Relaxed structures: amorphous B55N45 at 2.973 g/cm³

A learned potential made each cell by melting and quenching, and DFT then relaxed it at 0 K.

A cell of the glass, at a fixed density (B55N45), relaxed in r2SCAN+rVV10:
100
Lattice="8.8115 0 0 0 8.8115 0 0 0 8.8115" pbc="T T T"
B 5.672 3.98 0.129
B 6.02 1.192 0.332
N 7.127 3.827 0.277
N 7.509 1.29 0.397
B 3.244 3.722 0.446
N 0.386 5.193 0.474
B 5.129 6.706 0.536
N 2.831 2.159 0.638
B 0.632 6.706 0.554
B 7.855 2.69 0.685
N 3.601 6.779 0.717
B 1.318 1.703 0.798
N 8.007 7.412 0.82
N 4.668 3.563 1.031
B 3.492 8.275 1.024
B 1.053 4.206 1.133
B 8.111 0.177 1.311
N 0.388 2.883 1.295
N 5.224 1.113 1.512
B 4.195 2.237 1.547
N 2.407 4.395 1.629
N 0.815 0.558 1.667
B 2.79 5.95 1.743
N 5.824 6.245 1.717
B 7.228 6.552 1.855
N 1.407 6.753 1.873
B 1.499 8.169 2.375
N 3.014 8.549 2.464
N 7.32 0.267 2.56
B 6.043 0.871 2.652
B 0.032 2.791 2.816
B 5.068 5.586 2.764
N 3.615 2.374 2.919
N 7.955 5.939 2.911
B 0.574 6.035 2.899
B 2.609 3.545 2.96
N 3.614 5.951 3.032
B 0.926 1.062 3.133
B 2.801 1.098 3.26
N 7.565 3.266 3.319
B 3.625 7.425 3.569
N 0.683 8.477 3.722
B 8.006 8.713 3.749
B 1.366 2.517 3.804
B 7.382 4.842 3.79
N 1.252 5.433 3.931
N 5.72 1.449 4.024
N 5.813 5.149 3.983
B 2.684 5.171 4.015
N 5.123 7.698 4.003
B 6.659 2.647 4.223
B 4.338 2.023 4.251
B 5.757 6.571 4.62
N 3.342 0.955 4.664
B 5.819 0.061 4.84
N 2.745 7.471 4.802
B 2.978 3.802 4.856
N 7.294 8.733 4.932
B 5.597 3.983 5.068
B 1.314 7.992 5.085
N 1.826 2.802 5.213
N 4.322 3.221 5.194
N 7.948 4.741 5.243
B 0.453 5.49 5.183
B 3.668 8.446 5.26
N 0.242 6.99 5.676
B 2.383 1.373 5.795
N 6.466 6.736 5.878
B 7.726 7.782 5.926
B 7.277 3.428 5.983
B 2.781 5.216 6.033
N 1.415 0.276 6.1
N 4.818 8.553 6.177
B 7.093 5.488 6.324
N 6.105 4.35 6.436
N 1.297 5.105 6.376
B 1.422 3.64 6.533
B 3.834 3.138 6.69
N 7.941 2.301 6.754
B 5.231 7.133 6.851
N 3.389 1.754 6.951
B 3.823 6.035 7.031
B 0.58 6.329 7.036
B 4.527 0.732 7.243
B 0.496 2.415 7.218
N 7.916 8.493 7.318
B 0.748 8.776 7.41
B 7.255 1.107 7.505
B 5.085 4.527 7.507
B 3.427 4.426 7.643
N 7.897 5.878 7.554
N 5.753 1.274 7.79
N 1.098 1.33 8.123
B 2.925 7.19 8.101
N 1.297 7.273 8.067
B 2.703 1.321 8.214
B 7.328 7.355 8.246
N 5.834 7.257 8.258
N 3.372 8.765 8.462
B 7.996 4.891 8.617

A cell of the glass, at a fixed density (B55N45), relaxed in r2SCAN+rVV10:
100
Lattice="8.8115 0 0 0 8.8115 0 0 0 8.8115" pbc="T T T"
B 2.84 4.914 0.093
B 2.776 7.566 0.056
B 4.109 0.573 0.232
B 0.604 6.073 0.28
N 4.264 7.921 0.307
B 2.623 1.094 0.518
B 7.299 4.649 0.475
N 4.197 4.694 0.494
N 8.744 4.808 0.483
B 0.448 8.607 0.548
N 2.128 6.175 0.632
B 0.514 3.516 0.653
N 6.428 5.768 0.947
B 6.992 7.191 0.907
N 1.918 8.616 0.911
N 8.598 7.24 1.105
N 1.906 3.663 1.174
B 8.341 1.144 1.319
B 2.733 2.501 1.43
N 8.42 2.639 1.542
B 6.813 0.653 1.685
B 4.744 7.892 1.764
B 6.95 3.171 1.885
B 4.433 4.259 1.909
B 6.12 4.654 2.031
N 6.246 8.11 1.957
N 3.935 2.838 2.08
B 2.383 0.521 2.225
B 2.416 6.248 2.192
B 4.686 1.723 2.285
N 6.141 1.81 2.3
N 3.927 0.471 2.621
B 1.909 4.17 2.563
B 0.109 7.26 2.572
B 3.74 7.024 2.69
N 3.142 4.903 2.955
B 8.446 3.153 3.104
N 1.267 6.629 3.145
B 8.68 0.664 3.182
N 1.393 0.702 3.275
N 0.774 4.097 3.418
B 6.518 7.884 3.436
B 6.942 4.043 3.482
N 8.084 8.023 3.543
B 6.424 1.631 3.808
N 8.005 1.748 3.937
B 4.168 0.108 4.086
N 6.001 6.65 4.07
N 3.599 7.394 4.147
B 0.715 5.398 4.186
N 5.759 0.276 4.313
N 6.126 2.992 4.343
B 3.132 4.818 4.467
B 6.885 5.483 4.473
B 2.032 7.072 4.505
B 1.644 0.647 4.755
B 7.58 2.968 4.768
B 4.753 6.636 4.75
N 8.349 6.003 4.97
B 8.435 7.652 4.974
N 2.018 5.62 5.133
N 3.235 0.642 5.22
N 3.803 3.865 5.303
N 1.107 8.054 5.328
B 5.343 3.53 5.455
N 1.395 1.937 5.618
N 6.143 4.868 5.729
B 6.055 8.595 5.703
B 2.764 1.858 5.902
N 7.409 8.165 5.987
N 8.051 3.283 6.128
B 5.163 5.865 6.176
B 3.588 8.534 6.45
B 0.487 2.67 6.474
B 8.384 5.8 6.463
N 5.585 2.607 6.587
B 1.827 5.603 6.625
N 4.983 8.409 6.643
B 3.299 3.81 6.657
B 7.194 4.738 6.809
B 1.226 7.858 6.887
N 3.289 2.413 7.214
N 0.695 6.345 7.245
B 6.876 2.819 7.28
N 2.627 7.93 7.328
N 2.591 4.752 7.414
B 7.68 8.251 7.372
B 4.738 2.126 7.539
N 5.14 6.163 7.53
N 0.251 8.646 7.795
N 7.415 1.604 7.864
N 0.844 2.504 7.935
B 5.25 7.573 7.9
B 8.766 1.301 8.144
N 6.646 4.156 8.059
B 2.198 2.059 8.152
N 6.668 7.991 8.401
B 5.394 5.201 8.609
B 6.559 0.812 8.708
N 5.182 1.365 8.663

A cell of the glass, at a fixed density (B55N45), relaxed in r2SCAN+rVV10:
100
Lattice="8.8115 0 0 0 8.8115 0 0 0 8.8115" pbc="T T T"
B 3.606 0.667 0.011
N 3.264 5.527 0.053
N 5.203 7.043 0.06
B 1.807 5.16 0.195
N 7.347 0.167 0.291
B 6.576 3.616 0.438
B 3.726 7.126 0.362
B 6.004 0.694 0.587
N 8.061 3.669 0.561
N 7.467 6.048 0.563
N 0.805 1.799 0.658
B 6.197 6.754 1.016
N 0.86 7.953 0.989
N 3.245 1.388 1.21
B 3.929 4.76 1.184
B 8.597 2.549 1.288
B 8.336 8.499 1.265
B 8.319 5.088 1.416
N 1.043 5.256 1.431
B 1.924 1.76 1.551
B 5.423 3.963 1.619
N 3.309 7.439 1.735
N 5.727 1.159 1.907
B 1.888 7.715 1.992
B 4.308 1.333 2.23
N 3.195 4.728 2.395
N 5.845 7.161 2.362
B 1.823 5.09 2.624
B 4.423 7.394 2.646
N 8.107 2.376 2.703
N 7.89 8.726 2.699
N 7.838 4.892 2.834
B 6.85 1.219 2.867
N 1.682 2.197 2.93
N 5.328 3.785 3.081
B 7.011 7.541 3.337
B 4.209 4.693 3.409
N 1.45 7.913 3.433
B 0.459 1.866 3.53
B 7.95 3.66 3.486
N 3.894 1.426 3.579
B 7.425 5.973 3.637
B 0.26 8.779 3.618
B 2.805 2.292 3.82
N 1.413 5.247 4.044
B 4.196 7.31 4.213
N 6.283 1.623 4.269
B 5.83 3.032 4.263
N 4.254 5.644 4.511
B 1.262 6.685 4.511
B 2.593 7.87 4.506
B 4.818 0.999 4.661
N 6.803 8.116 4.848
B 0.122 0.973 4.94
N 2.753 3.24 4.896
N 8.084 3.548 4.954
B 1.72 4.319 5.136
N 6.985 5.726 5.104
B 3.058 6.387 5.103
B 5.23 8.172 5.087
B 7.158 0.782 5.228
B 5.387 5.267 5.444
N 5.369 3.708 5.508
B 8.636 2.374 5.634
N 0.418 7.136 5.709
B 7.531 7.083 5.714
B 3.952 3.095 5.826
B 7.759 4.687 5.759
N 2.389 8.697 5.802
N 4.278 1.58 6.022
B 0.834 8.615 6.015
B 2.898 1.146 6.301
N 2.907 6.42 6.577
N 4.859 8.049 6.609
N 6.748 0.911 6.747
B 1.074 4.877 6.734
N 5.2 5.528 6.946
B 3.357 7.847 6.856
B 5.236 0.651 7.024
B 1.345 6.469 6.98
B 5.312 3.925 7.101
N 8.213 4.889 7.129
N 8.567 2.445 7.214
N 3.692 3.81 7.172
N 7.179 7.218 7.203
B 7.117 2.188 7.331
N 2.194 1.806 7.374
B 3.715 5.362 7.368
B 5.605 6.976 7.448
N 0.412 0.05 7.489
B 2.499 3.158 7.647
B 7.662 8.655 7.68
B 0.813 1.457 7.928
N 6.236 3.181 7.92
B 8.747 3.732 7.987
B 7.718 6.075 7.965
N 1.427 4.063 8.073
B 1.309 7.83 8.332
N 2.922 8.186 8.272
N 4.961 0.876 8.433

A cell of the glass, at a fixed density (B55N45), relaxed in r2SCAN+rVV10:
100
Lattice="8.8115 0 0 0 8.8115 0 0 0 8.8115" pbc="T T T"
N 0.717 0.362 0.054
B 4.922 6.487 0.066
N 4.566 7.91 0.256
N 3.033 1.024 0.38
N 8.641 5.156 0.53
B 5.632 0.11 0.597
N 5.415 1.631 0.626
B 8.185 0.213 0.712
B 5.991 4.429 0.895
B 2.592 5.909 0.892
N 1.575 6.984 0.948
B 1.687 1.032 1.054
B 7.692 4.405 1.243
N 7.878 7.44 1.205
B 4.09 1.855 1.31
N 3.682 3.423 1.35
N 7.928 1.429 1.497
N 1.355 2.401 1.501
B 0.068 6.306 1.507
B 6.507 1.528 1.843
B 8.81 2.472 1.841
B 5.429 5.74 1.824
B 2.304 3.341 1.892
N 6.035 0.033 2.072
B 4.452 4.431 2.291
B 1.896 7.584 2.266
B 6.979 7.703 2.397
N 1.637 0.191 2.544
N 8.345 3.713 2.518
B 2.877 5.442 2.464
N 6.051 6.554 2.837
N 4.106 1.414 2.866
N 6.28 2.479 2.902
N 0.155 5.975 2.954
B 4.936 0.1 3.068
N 2.101 4.204 3.088
B 7.16 3.461 3.326
N 2.506 6.704 3.257
B 3.006 0.466 3.379
B 0.576 4.585 3.398
B 0.421 0.42 3.454
B 3.633 7.685 3.527
B 5.031 2.434 3.631
N 8.045 8.198 3.557
N 4.452 3.913 3.724
B 8.761 6.937 3.943
B 5.132 7.056 3.913
B 3.065 3.618 4.129
N 5.601 8.546 4.399
N 0.584 1.309 4.533
N 6.867 4.274 4.456
B 7.059 8.578 4.756
B 5.488 4.097 4.905
N 0.435 4.436 4.912
B 2.255 7.031 4.851
B 3.079 8.541 4.976
N 5.403 2.39 5.131
N 2.912 2.666 5.143
B 8.118 1.231 5.346
B 1.911 1.594 5.272
N 0.671 6.905 5.269
B 7.897 4.436 5.402
B 4.451 6.06 5.497
B 4.733 7.998 5.495
B 6.71 1.991 5.676
B 1.044 5.452 5.719
N 2.984 6.033 5.744
B 4.191 2.287 5.89
N 7.145 7.535 5.851
N 5.162 4.932 6.066
B 8.504 7.672 6.403
B 2.511 8.648 6.475
B 5.949 7.27 6.553
N 8.477 0.488 6.677
N 1.994 1.16 6.8
N 7.591 4.58 6.948
N 4.34 1.825 7.208
B 7.887 3.129 7.239
N 1.26 5.201 7.202
N 6.749 2.113 7.282
B 6.059 4.959 7.262
B 2.645 6.121 7.271
B 7.273 0.77 7.455
B 0.688 1.248 7.516
N 0.377 2.754 7.567
B 1.471 3.736 7.553
N 2.426 7.707 7.634
B 3.004 1.891 7.796
N 8.651 7.046 7.772
N 2.722 3.337 7.948
B 8.711 5.509 7.872
N 6.087 6.438 7.853
B 5.463 2.375 8.079
N 5.37 3.945 8.41
N 3.497 5.648 8.533
B 7.336 7.286 8.55
B 1.117 7.741 8.489
N 6.899 8.742 8.517
B 3.787 4.102 8.638
B 3.393 8.466 8.661
